Relaxed surfaces of Nb3Se8Br4 (P-1)

Miller indices refer to the conventional cell with roughly a = 6.6 Å, b = 18.2 Å, c = 7.2 Å, alpha = 85.8°, beta = 112.5°, gamma = 91.5°. A slab's termination, or an adsorbate's site, needn't be the most stable one. Unless it was free, the lattice is the bulk crystal's, which may come from another functional.

A (010) slab (8 Br, 6 Nb and 16 Se atoms), relaxed in r2SCAN+rVV10 with the first 12 atoms held:
30
Lattice="6.6053 0 0 -2.7191 6.6056 0 0 0 32.0614" pbc="T T F"
Br 4.697 1.246 13.271
Br -0.457 4.828 13.315
Nb -2.531 6.353 14.262
Se 0.209 1.986 15.576
Se 2.129 0.715 15.816
Se 4.065 4.226 15.79
Se 2.097 5.447 15.768
Nb -2.62 6.49 17.216
Se 5.003 1.33 18.785
Se 0.631 1.934 18.889
Se 3.256 4.672 19.054
Se -1.117 5.275 19.157
Br 1.933 0.693 6.856
Br 2.385 5.129 6.94
Nb 0.782 6.25 8.451
Se 5.466 0.607 9.836
Se 3.533 1.866 9.83
Se -1.209 5.36 9.847
Se 0.713 4.086 9.912
Nb 0.765 6.305 11.345
Br 1.414 1.234 12.293
Br 2.844 4.796 12.341
Nb 6.478 0.119 20.717
Se 1.681 5.85 22.049
Se -0.299 2.428 22.091
Se 1.694 1.216 22.262
Se 3.646 4.639 22.432
Nb 6.233 0.329 23.604
Br 4.47 1.431 24.941
Br -1.583 6.064 25.348

A (001) slab (16 Br, 12 Nb and 32 Se atoms), relaxed in r2SCAN+rVV10:
60
Lattice="6.6053 0 0 0.368 18.2234 0 0 0 25.9162" pbc="T T F"
Se 0.156 3.257 7.418
Se 3.4 9.116 7.458
Se 6.777 14.879 7.521
Se 6.36 18.201 7.718
Br 2.246 5.669 8.08
Br 5.541 6.657 8.075
Br 5.545 11.559 8.142
Br 2.267 12.542 8.173
Se 1.99 18.087 8.302
Se 4.802 3.208 8.646
Se 1.513 9.102 8.745
Se 4.858 15.08 8.795
Nb 0.102 1.737 9.614
Nb 0.17 4.692 9.594
Nb 3.475 7.617 9.62
Nb 3.482 10.553 9.662
Nb 6.785 13.484 9.707
Nb 6.892 16.441 9.682
Se 2.115 3.119 10.516
Se 5.448 9.068 10.534
Se 2.165 14.944 10.67
Se 5.019 0.094 10.99
Br 4.687 5.645 11.118
Br 1.407 6.618 11.137
Br 1.41 11.51 11.208
Br 4.709 12.487 11.2
Se 1.016 18.199 11.581
Se 0.188 3.291 11.785
Se 3.567 9.054 11.827
Se 6.801 14.93 11.889
Se 4.059 3.063 14.027
Se 0.687 8.938 14.089
Se 4.067 14.702 14.132
Se 3.606 18.017 14.336
Br 6.151 5.505 14.717
Br 2.844 6.482 14.709
Br 2.847 11.375 14.779
Br 6.173 12.348 14.798
Se 5.841 17.899 14.926
Se 2.09 3.049 15.246
Se 5.411 8.924 15.383
Se 2.139 14.874 15.401
Nb 3.967 1.551 16.234
Nb 4.074 4.509 16.209
Nb 0.772 7.439 16.254
Nb 0.779 10.376 16.296
Nb 4.084 13.301 16.323
Nb 4.152 16.256 16.302
Se 6.002 2.913 17.121
Se 2.741 8.891 17.172
Se 6.058 14.785 17.27
Se 2.632 18.129 17.614
Br 1.987 5.451 17.743
Br 5.315 6.434 17.774
Br 5.319 11.335 17.841
Br 2.008 12.323 17.836
Se 4.867 18.015 18.198
Se 4.082 3.114 18.396
Se 0.855 8.876 18.458
Se 4.098 14.735 18.498

A (11-1) slab (24 Br, 18 Nb and 48 Se atoms), relaxed in r2SCAN+rVV10:
90
Lattice="7.664 0 0 -2.9875 19.282 0 0 0 29.855" pbc="T T F"
Br 3.467 13.482 6.518
Br 4.973 6.784 7.432
Se -1.369 16.315 7.49
Se 0.308 0.537 7.551
Se 2.707 16.558 7.747
Br -1.156 12.844 7.951
Se 4.465 10.059 8.27
Se 0.28 9.871 8.35
Nb 4.487 14.727 8.463
Br 0.465 6.324 8.732
Se 2.012 0.078 9.043
Nb 4.641 17.607 9.14
Se 6.019 3.531 9.186
Nb 6.11 8.204 9.193
Se 2.005 3.495 9.295
Se -1.174 15.876 9.775
Nb 0.094 1.748 9.985
Nb -1.466 11.032 9.967
Se 2.742 15.896 9.972
Se 2.747 19.256 10.059
Se 4.182 9.385 10.449
Br 4.235 12.954 10.389
Se 0.388 9.294 10.577
Nb 0.176 4.574 10.817
Br 0.475 12.795 10.891
Br 5.843 6.515 11.2
Se 5.895 2.977 11.428
Se 1.967 2.743 11.481
Se 4.438 18.843 11.587
Br 2.138 6.298 11.727
Br -1.695 11.089 12.709
Se -1.528 14.697 12.927
Se 0.721 17.924 12.936
Se 2.191 14.471 13.045
Br 2.152 10.901 13.278
Br -0.07 4.64 13.564
Nb 0.241 12.863 13.634
Se 0.113 8.18 13.717
Se 3.808 8.087 13.983
Br 3.762 4.417 14.12
Nb 1.855 6.384 14.46
Nb 0.308 15.704 14.474
Se 2.354 17.471 14.513
Se 1.679 1.607 14.563
Se 5.33 1.584 14.735
Se -1.618 13.959 15.12
Se 2.033 13.935 15.292
Se -1.63 17.354 15.342
Nb 1.857 9.158 15.395
Nb 0.416 19.121 15.381
Br -0.051 11.125 15.735
Se -0.097 7.455 15.872
Se 3.598 7.362 16.138
Nb 3.47 2.68 16.221
Br 3.781 10.902 16.291
Br 1.559 4.642 16.577
Se 1.52 1.071 16.81
Se 5.239 0.845 16.928
Se 0.003 16.901 16.919
Br 5.406 4.453 17.146
Br 1.573 9.244 18.128
Se 3.95 15.981 18.268
Se 5.48 12.565 18.427
Se 1.745 12.799 18.374
Br 5.532 9.027 18.655
Br 3.236 2.748 18.964
Nb 3.535 10.968 19.038
Se 3.323 6.249 19.278
Se -0.471 6.158 19.406
Br 7.14 2.589 19.466
Se -2.023 15.568 19.796
Nb 5.177 4.51 19.888
Nb 3.617 13.794 19.87
Se -2.018 18.929 19.883
Se 1.898 18.948 20.08
Se 1.706 12.047 20.56
Nb 5.265 7.338 20.662
Se 5.356 12.011 20.669
Nb 3.746 17.217 20.715
Se 1.699 15.464 20.812
Br 3.246 9.218 21.123
Nb 6.888 0.815 21.392
Se 3.431 5.671 21.505
Se -0.754 5.483 21.585
Br 4.868 2.699 21.904
Se -1.983 18.266 22.108
Se 3.403 15.005 22.304
Br -1.261 8.759 22.423
Se 2.093 18.509 22.365
Br 0.244 2.06 23.337

A (-111) slab (24 Br, 18 Nb and 48 Se atoms), relaxed in r2SCAN+rVV10:
90
Lattice="7.664 0 0 3.7113 18.9003 0 0 0 30.4626" pbc="T T F"
Br 2.353 7.333 6.624
Se 1.611 4.142 7.65
Se 5.154 4.27 7.558
Br 4.099 13.877 7.737
Se 3.702 0.78 7.783
Br 5.463 7.769 8.036
Nb 3.388 5.955 8.47
Se 3.493 10.585 8.451
Se 6.978 10.669 8.566
Br 7.273 14.164 9.063
Nb 3.408 3.101 9.213
Se 5.385 1.276 9.286
Nb 5.183 12.357 9.452
Se 5.25 16.944 9.569
Se 5.316 4.76 9.834
Se 1.498 4.895 9.84
Se 8.956 16.821 9.753
Nb 5.184 9.509 10.127
Se 1.419 1.592 10.188
Nb 7.082 18.658 10.287
Br 3.161 7.642 10.484
Se 3.21 11.193 10.649
Se 7.081 11.169 10.812
Br 7.069 7.678 11.012
Nb 7.023 15.86 11.205
Br 4.949 13.981 11.518
Se 3.086 2.07 11.723
Se 5.163 17.581 11.794
Se 8.851 17.656 11.907
Br 8.913 14.056 12.09
Br 4.934 9.373 12.86
Se 4.996 5.713 12.996
Se 8.668 5.782 13.15
Se 7.061 2.354 13.291
Br 8.792 9.424 13.471
Nb 6.807 7.518 13.734
Br 6.733 15.716 13.936
Se 6.817 12.17 13.987
Se 2.849 12.163 14.3
Br 10.562 15.806 14.548
Nb 6.736 4.707 14.652
Nb 8.593 13.894 14.812
Se 1.027 2.869 14.851
Se 8.548 18.583 15.085
Se 4.855 6.54 15.152
Se 4.59 18.448 15.311
Se 8.561 6.406 15.378
Se 4.706 3.22 15.611
Nb 8.516 11.095 15.65
Nb 6.662 1.381 15.811
Br 6.547 9.183 15.914
Se 6.596 12.826 16.163
Br 2.712 9.273 16.527
Se 2.628 12.819 16.475
Nb 10.302 17.471 16.728
Br 8.317 15.565 16.992
Se 6.337 3.734 17.172
Se 4.729 0.307 17.313
Se 0.738 0.375 17.467
Br 4.51 15.616 17.602
Br 8.196 10.933 18.372
Se 8.258 7.333 18.556
Se 2.648 4.019 18.739
Se 4.282 7.408 18.669
Br 4.495 11.008 18.944
Nb 2.422 9.129 19.258
Br 10.039 17.311 19.45
Se 10.028 13.82 19.651
Se 6.235 13.796 19.813
Br 6.284 17.347 19.979
Nb 2.363 6.331 20.175
Se 4.315 4.497 20.275
Nb 4.261 15.48 20.335
Se 4.236 1.193 20.623
Se 0.418 1.328 20.629
Se 8.153 8.168 20.709
Se 4.195 8.045 20.894
Nb 4.262 12.632 21.01
Nb 2.325 2.988 21.249
Se 8.013 4.812 21.177
Br 2.172 10.825 21.399
Se 10.131 14.32 21.897
Nb 2.345 0.133 21.993
Se 5.951 14.404 22.011
Br 3.982 17.22 22.427
Se 2.032 5.309 22.68
Br 5.346 11.112 22.725
Se 4.123 1.946 22.813
Se 0.579 1.819 22.905
Br 7.092 17.656 23.838

A (120) slab (24 Br, 18 Nb and 48 Se atoms), relaxed in r2SCAN+rVV10 with the first 51 atoms held:
90
Lattice="7.1433 0 0 -1.3861 21.9847 0 0 0 34.1931" pbc="T T F"
Se 5.386 3.344 12.767
Se 2.853 17.083 13.181
Nb 1.604 8.068 13.354
Se -0.368 9.815 13.443
Br 2.505 5.479 13.648
Br 6.534 6.532 13.917
Se 2.269 2.221 14.047
Nb 2.938 14.619 14.138
Nb 0.305 3.945 14.225
Se 0.974 16.343 14.317
Br 3.852 12.032 14.447
Br 0.738 13.085 14.716
Se 3.61 8.749 14.921
Nb 1.639 10.496 15.009
Se 0.39 1.48 15.182
Se 5 15.219 15.597
Se 1.695 19.371 15.665
Nb 3.098 17.083 15.768
Se 5.083 18.956 15.8
Br 5.265 3.999 15.914
Se 1.699 8.064 15.966
Se 4.778 0.448 16.623
Br 1.281 4.564 16.74
Br -0.552 10.578 16.683
Se 3.094 14.695 16.801
Se 6.173 7.079 17.457
Br 2.607 11.143 17.51
Se 1.403 18.171 17.624
Nb 3.388 20.044 17.656
Se 4.791 17.756 17.758
Se 1.486 21.908 17.827
Se 0.339 13.662 18.241
Nb 6.233 4.647 18.414
Se 4.261 6.394 18.503
Br -0.009 2.057 18.708
Br 4.02 3.11 18.977
Se 5.512 20.784 19.107
Nb 0.423 11.198 19.198
Nb 4.934 0.523 19.285
Se 5.603 12.921 19.377
Br 1.337 8.611 19.507
Br 5.367 9.663 19.776
Se 1.096 5.327 19.981
Nb 6.268 7.074 20.069
Se 3.633 20.044 20.242
Se 2.486 11.798 20.657
Se -0.819 15.95 20.725
Nb 0.584 13.662 20.828
Se 2.569 15.535 20.86
Br 2.751 0.578 20.974
Se 6.328 4.642 21.026
Br -0.457 17.395 7.19
Se 5.252 20.541 8.129
Nb 5.281 18.116 9.096
Br 3.567 16.338 9.156
Se 3.366 19.837 9.312
Se 0.301 18.584 10.435
Se 5.575 0.808 10.654
Nb 5.554 20.504 10.73
Se 1.81 0.357 10.764
Br 3.027 7.734 11.278
Se 0.157 3.878 11.578
Se 5.555 18.075 11.715
Br 4.39 14.299 12.101
Se 1.55 10.509 12.389
Nb 0.135 1.476 12.607
Se 3.889 21.604 12.613
Se 0.125 21.133 12.71
Se 0.766 18.996 21.663
Br 5.871 1.15 21.833
Se 0.573 11.256 21.845
Br 4.817 7.395 22.129
Se 3.636 3.711 22.647
Se 6.04 14.74 22.674
Nb 0.884 16.61 22.707
Se 2.274 14.326 22.805
Se -1.026 18.437 23.055
Nb 3.655 1.195 23.489
Se 1.646 2.905 23.495
Br 3.27 20.607 23.853
Br 0.075 21.632 23.918
Se 3.054 17.32 24.136
Nb 1.164 19.083 24.287
Se 5.577 1.903 25.158
Nb 3.498 3.485 25.232
Se 1.162 16.633 25.294
Br 4.984 5.433 25.54
Se 3.652 1.063 26.125
Br 0.405 19.647 26.629
Br 1.715 3.97 26.883

A (120) slab (32 Br, 24 Nb and 64 Se atoms), relaxed in r2SCAN+rVV10 with the first 50 atoms held:
120
Lattice="7.1433 0 0 -1.3861 21.9847 0 0 0 39.2531" pbc="T T F"
Se 5 15.219 15.597
Se 1.695 19.371 15.665
Nb 3.098 17.083 15.768
Se 5.083 18.956 15.8
Br 5.265 3.999 15.914
Se 1.699 8.064 15.966
Se 4.778 0.448 16.623
Br 1.281 4.564 16.74
Br -0.552 10.578 16.683
Se 3.094 14.695 16.801
Se 6.173 7.079 17.457
Br 2.607 11.143 17.51
Se 1.403 18.171 17.624
Nb 3.388 20.044 17.656
Se 4.791 17.756 17.758
Se 1.486 21.908 17.827
Se 0.339 13.662 18.241
Nb 6.233 4.647 18.414
Se 4.261 6.394 18.503
Br -0.009 2.057 18.708
Br 4.02 3.11 18.977
Se 5.512 20.784 19.107
Nb 0.423 11.198 19.198
Nb 4.934 0.523 19.285
Se 5.603 12.921 19.377
Br 1.337 8.611 19.507
Br 5.367 9.663 19.776
Se 1.096 5.327 19.981
Nb 6.268 7.074 20.069
Se 3.633 20.044 20.242
Se 2.486 11.798 20.657
Se -0.819 15.95 20.725
Nb 0.584 13.662 20.828
Se 2.569 15.535 20.86
Br 2.751 0.578 20.974
Se 6.328 4.642 21.026
Br 4.077 7.157 21.743
Se 0.877 19.011 21.683
Br 5.91 1.143 21.8
Se 0.58 11.273 21.861
Se 3.659 3.657 22.517
Br 0.092 7.722 22.57
Se 6.032 14.75 22.684
Nb 0.873 16.623 22.716
Se 2.277 14.335 22.818
Se -1.029 18.487 22.887
Se 4.968 10.241 23.301
Nb 3.718 1.225 23.474
Se 1.747 2.972 23.563
Br 3.234 20.621 23.768
Br -0.5 17.33 7.258
Se 5.241 20.497 8.174
Br 3.515 16.318 9.23
Nb 5.247 18.078 9.159
Se 3.348 19.819 9.36
Se 0.27 18.54 10.492
Se 5.585 0.789 10.679
Se 1.811 0.313 10.808
Nb 5.54 20.475 10.776
Br 2.051 7.402 10.998
Se 0.209 3.851 11.587
Se 5.523 18.054 11.779
Br 4.348 14.258 12.152
Se 1.631 10.466 12.376
Nb 0.141 1.457 12.638
Se 3.877 21.606 12.647
Se 5.415 3.347 12.751
Se 0.111 21.101 12.759
Se 2.783 17.046 13.169
Se -0.377 9.908 13.345
Nb 1.432 8.041 13.366
Br 2.489 5.473 13.729
Br 6.444 6.545 13.779
Se 2.273 2.19 14.08
Nb 0.31 3.928 14.238
Nb 2.9 14.615 14.194
Se 0.933 16.339 14.381
Br 3.832 11.997 14.53
Br 0.732 13.092 14.53
Se 3.552 8.7 14.75
Nb 1.618 10.485 14.988
Se 0.387 1.48 15.221
Br 0.127 21.686 24.05
Se 2.991 17.364 24.177
Nb 5.037 7.783 24.264
Nb 1.032 19.093 24.346
Se 3.081 9.518 24.43
Br 5.948 5.17 24.771
Br 2.844 6.265 24.776
Se 5.744 1.892 25.027
Nb 3.781 3.648 25.094
Se 1.107 16.629 25.309
Se -0.059 8.343 25.746
Se 0.073 12.105 25.83
Se 3.815 12.554 25.791
Nb 5.219 10.247 25.874
Br -1.146 19.177 26.004
Se 3.827 1.237 26.097
Se 5.424 15.596 26.696
Se 5.149 7.863 26.921
Br 1.976 19.734 26.883
Br 2.334 4.003 27.158
Se 1.119 0.317 27.696
Se 3.57 11.339 27.74
Nb 5.563 13.206 27.727
Se -0.189 10.931 27.805
Se 3.649 15.026 28.106
Nb -0.237 19.782 28.533
Se 4.89 21.481 28.537
Br 0.789 17.22 28.899
Br 4.729 18.22 28.962
Se 0.608 13.927 29.12
Nb 5.847 15.673 29.318
Se 1.682 20.505 30.202
Nb 0.974 0.084 30.28
Se 5.886 13.219 30.309
Br 2.44 2.047 30.597
Se -0.236 19.647 31.169
Br 5.064 16.209 31.658
Br 6.327 0.549 31.928

A (1-20) slab (24 Br, 18 Nb and 48 Se atoms), relaxed in r2SCAN+rVV10 with the first 51 atoms held:
90
Lattice="7.1433 0 0 -4.3001 21.8755 0 0 0 34.2489" pbc="T T F"
Se -0.154 3.709 12.848
Se -0.251 11.536 13.174
Nb -1.275 20.623 13.435
Se -3.282 18.915 13.471
Br 3.993 1.307 13.785
Br 0.834 0.328 13.994
Se -2.157 12.451 14.116
Nb -0.094 14.029 14.114
Nb 1.809 2.89 14.375
Se 3.872 4.467 14.373
Br 0.881 16.59 14.495
Br -2.278 15.611 14.704
Se 0.697 19.878 15.018
Nb -1.31 18.17 15.054
Se 1.966 5.382 15.315
Se 5.196 9.489 15.643
Se 1.869 13.209 15.641
Nb -0.255 11.586 15.775
Br -0.391 2.842 16.014
Se -1.215 20.586 16.048
Se 1.441 9.456 16.078
Br -3.523 18.108 16.688
Se -0.789 6.323 16.817
Se -0.01 13.979 16.757
Br 2.724 2.193 16.886
Se 4.903 10.846 17.496
Se -3.884 21.591 17.526
Br -0.409 17.46 17.56
Nb -0.544 8.716 17.799
Se 4.475 7.092 17.933
Se 1.148 10.813 17.931
Se -2.765 14.92 18.259
Nb 0.511 2.131 18.52
Se 5.648 0.423 18.556
Br 1.479 4.69 18.87
Br 5.463 3.711 19.079
Se 2.472 15.835 19.201
Nb -2.609 17.412 19.199
Nb -0.705 6.273 19.46
Se 1.358 7.851 19.458
Br -1.633 19.974 19.58
Br 2.351 18.995 19.789
Se 2.482 1.387 20.103
Nb -3.825 21.554 20.139
Se -0.548 8.765 20.4
Se 2.681 12.873 20.728
Se -0.645 16.593 20.726
Nb -2.769 14.97 20.861
Se 0.571 2.094 21.134
Br 4.238 6.225 21.099
Se -1.074 12.839 21.163
Br 4.388 10.808 7.224
Se 2.256 8.074 8.12
Br 1.36 12.605 8.725
Se 0.425 9.189 9.046
Nb 2.646 10.515 8.965
Se 0.562 6.189 10.611
Se 4.504 9.773 10.602
Nb 2.29 8.236 10.733
Se 3.963 6.113 11.065
Br 0.17 20.961 11.375
Se 2.596 10.707 11.584
Se 1.737 2.953 11.738
Br 1.351 14.323 12.075
Se -1.363 18.198 12.433
Se 0.287 7.525 12.475
Nb 1.962 5.354 12.733
Se 3.647 7.46 12.917
Se -2.53 17.375 21.83
Se 3.778 9.735 21.855
Br 0.168 5.574 22.007
Br 1.847 21.23 22.183
Se 2.394 14.227 22.576
Se 5.019 3.05 22.747
Nb 4.1 12.108 22.871
Se -1.37 14.205 23.003
Se 1.976 10.49 23.135
Se 3.029 3.884 23.565
Nb 5.07 5.554 23.622
Br 2.895 7.15 24.044
Br -1.006 8.088 24.039
Nb 4.05 9.653 24.481
Se -1.107 11.274 24.569
Nb 4.833 3.245 25.331
Se -0.197 4.782 25.316
Se 4.082 12.135 25.47
Br 6.269 1.259 25.64
Se 5.022 5.651 26.258
Br 3.235 9.099 26.803
Br 3.008 2.774 26.941

A (1-20) slab (32 Br, 24 Nb and 64 Se atoms), relaxed in r2SCAN+rVV10 with the first 50 atoms held:
120
Lattice="7.1433 0 0 -4.3001 21.8755 0 0 0 39.3341" pbc="T T F"
Se 5.196 9.489 15.643
Se 1.869 13.209 15.641
Nb -0.255 11.586 15.775
Br -0.391 2.842 16.014
Se -1.215 20.586 16.048
Se 1.441 9.456 16.078
Br -3.523 18.108 16.688
Se -0.789 6.323 16.817
Se -0.01 13.979 16.757
Br 2.724 2.193 16.886
Se 4.903 10.846 17.496
Se -3.884 21.591 17.526
Br -0.409 17.46 17.56
Nb -0.544 8.716 17.799
Se 4.475 7.092 17.933
Se 1.148 10.813 17.931
Se -2.765 14.92 18.259
Nb 0.511 2.131 18.52
Se 5.648 0.423 18.556
Br 1.479 4.69 18.87
Br 5.463 3.711 19.079
Se 2.472 15.835 19.201
Nb -2.609 17.412 19.199
Nb -0.705 6.273 19.46
Se 1.358 7.851 19.458
Br -1.633 19.974 19.58
Br 2.351 18.995 19.789
Se 2.482 1.387 20.103
Nb -3.825 21.554 20.139
Se -0.548 8.765 20.4
Se 2.681 12.873 20.728
Se -0.645 16.593 20.726
Nb -2.769 14.97 20.861
Se 0.571 2.094 21.134
Br 4.238 6.225 21.099
Se -1.074 12.839 21.163
Se -2.524 17.362 21.842
Br 1.106 21.492 21.774
Se 3.84 9.706 21.902
Br 0.209 5.577 21.971
Se 5.045 3.1 22.611
Se 2.389 14.23 22.581
Br -2.923 20.844 22.646
Nb 4.085 12.099 22.884
Se 1.96 10.476 23.018
Se -1.366 14.196 23.016
Se 1.864 18.304 23.344
Se 3.133 3.807 23.641
Nb 5.14 5.515 23.606
Br -1.036 8.074 23.955
Br 4.466 10.831 7.28
Se 2.321 8.105 8.174
Br 1.433 12.642 8.752
Nb 2.711 10.549 9.009
Se 0.487 9.229 9.08
Se 0.61 6.238 10.652
Se 4.553 9.807 10.663
Nb 2.337 8.279 10.786
Se 4.003 6.153 11.14
Br -0.835 21.326 11.089
Se 2.641 10.754 11.624
Se 1.784 3.005 11.753
Br 1.301 14.367 12.102
Se -1.297 18.245 12.42
Se 0.318 7.571 12.517
Se -0.123 3.757 12.838
Nb 1.987 5.394 12.787
Se 3.674 7.501 12.989
Se -0.237 11.526 13.177
Se -3.303 18.823 13.383
Nb -1.463 20.659 13.446
Br 0.732 0.33 13.851
Br 3.959 1.313 13.862
Se -2.165 12.451 14.08
Nb -0.122 14.024 14.154
Nb 1.807 2.92 14.388
Se 3.876 4.489 14.439
Br -2.27 15.599 14.524
Br 0.867 16.618 14.553
Se 0.635 19.934 14.831
Nb -1.331 18.181 15.031
Se 1.962 5.383 15.383
Br 2.956 7.081 24.177
Se -0.057 19.199 24.271
Nb 1.995 20.792 24.287
Nb 3.922 9.649 24.546
Se -1.163 11.231 24.553
Br 4.121 0.489 24.797
Br 0.132 1.498 24.856
Nb 5.136 3.066 25.187
Se -0.011 4.782 25.177
Se 4.07 12.141 25.49
Se 0.184 16.227 25.794
Nb 1.858 18.347 25.933
Se -3.205 20.033 25.85
Br 1.722 9.574 26.149
Se 5.212 5.46 26.228
Se 3.593 16.241 26.176
Se 1.299 13.093 26.91
Se 2.013 20.741 26.929
Br 4.795 8.934 27.081
Br 3.686 2.695 27.246
Se -0.095 17.571 27.651
Se 2.496 6.404 27.817
Nb 1.634 15.47 27.915
Se 3.293 17.568 28.046
Se -0.494 13.858 28.199
Se 0.508 7.251 28.627
Nb 2.556 8.911 28.688
Br 0.397 10.522 29.105
Br 3.648 11.434 29.111
Nb 1.581 13.02 29.536
Se 3.582 14.628 29.591
Nb 2.301 6.606 30.4
Se 4.426 8.126 30.384
Se 1.644 15.503 30.514
Br 3.717 4.608 30.721
Se 2.508 9.012 31.324
Br 0.744 12.486 31.854
Br 0.467 6.154 32.006

A (011) slab (16 Br, 12 Nb and 32 Se atoms), relaxed in r2SCAN+rVV10 with the first 27 atoms held:
60
Lattice="6.6053 0 0 -2.3511 19.1656 0 0 0 29.8846" pbc="T T F"
Se 0.682 9.904 11.911
Nb 4.066 14.769 12.548
Se 0.631 0.681 12.653
Se -0.562 16.482 12.94
Se -1.201 10.324 13.133
Br 2.84 7.793 13.327
Nb 0.769 12.002 13.505
Br -0.457 6.879 13.667
Se 4.065 4.339 13.866
Se 4.075 16.884 14.094
Br 1.992 14.344 14.293
Nb 0.766 9.221 14.455
Br -1.304 13.43 14.632
Se 2.736 10.899 14.826
Se 2.097 4.741 15.02
Se 3.256 1.376 15.307
Nb 4.074 6.454 15.411
Se 5.489 1.466 15.912
Se 0.853 11.319 16.048
Br 5.302 8.791 16.218
Se 1.326 17.378 16.288
Nb 3.985 3.689 16.462
Br 1.978 7.862 16.527
Se -0.59 5.278 16.815
Se -0.594 18.002 17.421
Nb 3.788 0.425 17.775
Se 4.096 5.902 17.949
Se 0.316 2.352 7.625
Br 2.096 5.45 7.835
Se 4.922 2.824 8.733
Se 3.644 18.537 9.036
Nb 0.355 4.383 9.234
Br 5.421 6.281 9.647
Se -0.728 18.588 9.636
Se 4.055 15.327 10.012
Nb 0.144 1.658 10.215
Se 2.216 3.189 10.67
Se 2.135 15.949 11.139
Br -0.449 13.364 11.429
Nb 4.162 17.542 11.494
Se 0.263 3.877 11.75
Br 2.831 12.427 11.736
Se 5.006 0.607 12.045
Br 3.446 15.415 17.699
Br 0.138 14.489 18.013
Se 4.578 12.028 18.056
Se 2.28 2.645 18.336
Nb 1.354 16.825 18.823
Se 4.514 2.734 18.926
Se 3.327 18.537 19.211
Se 2.702 12.305 19.364
Nb 4.664 14.051 19.745
Br -0.122 9.602 19.847
Se 1.362 18.928 20.366
Nb 4.777 11.268 20.531
Br -0.714 16.39 20.58
Br 2.599 15.461 20.895
Se 0.04 12.95 21.115
Br 3.32 9.869 21.962
Se 4.664 13.236 22.259

A (01-1) slab (16 Br, 12 Nb and 32 Se atoms), relaxed in r2SCAN+rVV10 with the first 25 atoms held:
60
Lattice="6.6053 0 0 3.0871 19.5993 0 0 0 29.5571" pbc="T T F"
Se 7.288 6.921 11.681
Nb 4.074 2.029 12.159
Se 6.015 0.227 12.484
Se 5.404 6.46 12.888
Nb 0.766 4.766 13.197
Br 2.838 8.97 13.17
Br 6.163 9.881 13.528
Se 4.045 12.297 13.691
Se 7.183 19.579 13.754
Br 1.978 2.396 13.917
Nb 7.374 7.511 14.248
Br 5.302 3.307 14.275
Se 2.736 5.817 14.557
Se 2.125 12.05 14.961
Se 3.624 15.355 14.964
Nb 4.066 10.248 15.287
Se 5.857 15.037 15.487
Se 0.853 5.356 15.764
Se 4.433 18.553 15.756
Br 5.301 7.885 16.029
Nb 4.156 13.044 16.251
Br 1.992 8.805 16.354
Se 6.044 11.313 16.684
Se 9.07 18.123 16.899
Se 4.075 10.882 17.828
Se 6.692 14.557 7.675
Br 8.024 11.274 8.033
Se 4.73 14.523 8.94
Se 6.352 17.737 8.856
Nb 6.538 12.673 9.43
Se 8.578 17.404 9.388
Se 4.071 1.379 9.626
Br 4.759 11.044 9.992
Nb 6.819 15.46 10.212
Se 8.624 13.613 10.7
Se 2.102 0.952 10.762
Br 6.143 3.466 11.077
Nb 7.077 18.823 11.205
Br 2.832 4.394 11.412
Se 6.638 13.383 11.914
Se 5.363 16.884 12.027
Se 7.597 16.536 12.532
Br 3.429 1.039 17.22
Nb 4.348 16.39 17.338
Br 6.743 1.957 17.542
Se 4.575 4.433 17.677
Se 2.644 14.389 18.103
Nb 4.446 19.192 18.296
Se 4.878 14.081 18.616
Se 6.375 17.39 18.63
Se 2.703 4.112 18.981
Nb 4.66 2.349 19.293
Br 6.502 6.781 19.554
Se 4.454 17.151 19.896
Br 8.962 19.586 20.059
Nb 4.784 5.103 20.177
Br 2.599 0.905 20.402
Se 6.648 3.397 20.696
Br 3.34 6.457 21.662
Se 4.667 3.075 21.832
